Relaxed crystal structures

Ta (Im-3m), relaxed in r2SCAN+D4:
{"group": "Im-3m", "cell": {"a": 3.301}, "sites": [["Ta", "2a", 0, 0, 0]]}

Ta2Te (P4/nmm), relaxed in LDA:
{"group": "P4/nmm", "origin": 2, "cell": {"a": 3.406, "c": 10.658}, "sites": [["Ta", "2c", 0.25, 0.25, 0.0705], ["Ta", "2c", 0.25, 0.25, 0.7871], ["Te", "2c", 0.25, 0.25, 0.3553]]}

HfTaSe (P4/nmm), relaxed in r2SCAN+D4:
{"group": "P4/nmm", "origin": 2, "cell": {"a": 3.489, "c": 9.943}, "sites": [["Hf", "2c", 0.25, 0.25, 0.2489], ["Ta", "2c", 0.25, 0.25, 0.9276], ["Se", "2c", 0.25, 0.25, 0.6413]]}

TaS2 (P-3m1), relaxed in r2SCAN+D4:
{"group": "P-3m1", "cell": {"a": 3.37, "c": 6.025}, "sites": [["Ta", "1a", 0, 0, 0], ["S", "2d", "1/3", "2/3", 0.2518]]}

TaS2 (P63/mmc), relaxed in r2SCAN+D4:
{"group": "P6_3/mmc", "cell": {"a": 3.332, "c": 12.354}, "sites": [["Ta", "2b", 0, 0, 0.25], ["S", "4f", "1/3", "2/3", 0.1243]]}

TaS2 (P63/mmc), no spin, relaxed in r2SCAN+D4:
{"group": "P6_3/mmc", "cell": {"a": 3.327, "c": 12.308}, "sites": [["Ta", "2b", 0, 0, 0.25], ["S", "4f", "1/3", "2/3", 0.124]]}
